Relaxed structures from a DFT study of gaseous SiCl2BrI; name: bromodichloroiodosilane

They can include metastable forms and fragments. An ion may have rearranged or come apart. Learned potentials proposed many of the starting structures.

The neutral form of SiCl2BrI (1 Br, 2 Cl, 1 I and 1 Si atoms, singlet), relaxed in ωB97X-D3(BJ):
5
pbc="F F F"
Si -0.008 0.056 0.016
Cl -0.173 1.561 -1.326
Cl -1.12 0.508 1.645
Br 2.081 -0.139 0.615
I -0.781 -1.985 -0.95

The cation of SiCl2BrI (1 Br, 2 Cl, 1 I and 1 Si atoms, charge +1, doublet), relaxed in ωB97X-D3(BJ):
5
pbc="F F F"
Si -0.099 0.259 0.058
Cl -0.214 1.642 -1.346
Cl -1.171 0.591 1.683
Br 1.934 -0.479 0.445
I -0.449 -2.013 -0.841

The anion of SiCl2BrI (1 Br, 2 Cl, 1 I and 1 Si atoms, charge -1, doublet), relaxed in ωB97X-D3(BJ):
5
pbc="F F F"
Si 0.201 -0.178 -0.007
Cl -0.14 1.419 -1.332
Cl -1.018 0.318 1.633
Br 2.32 0.485 0.871
I -1.364 -2.045 -1.165
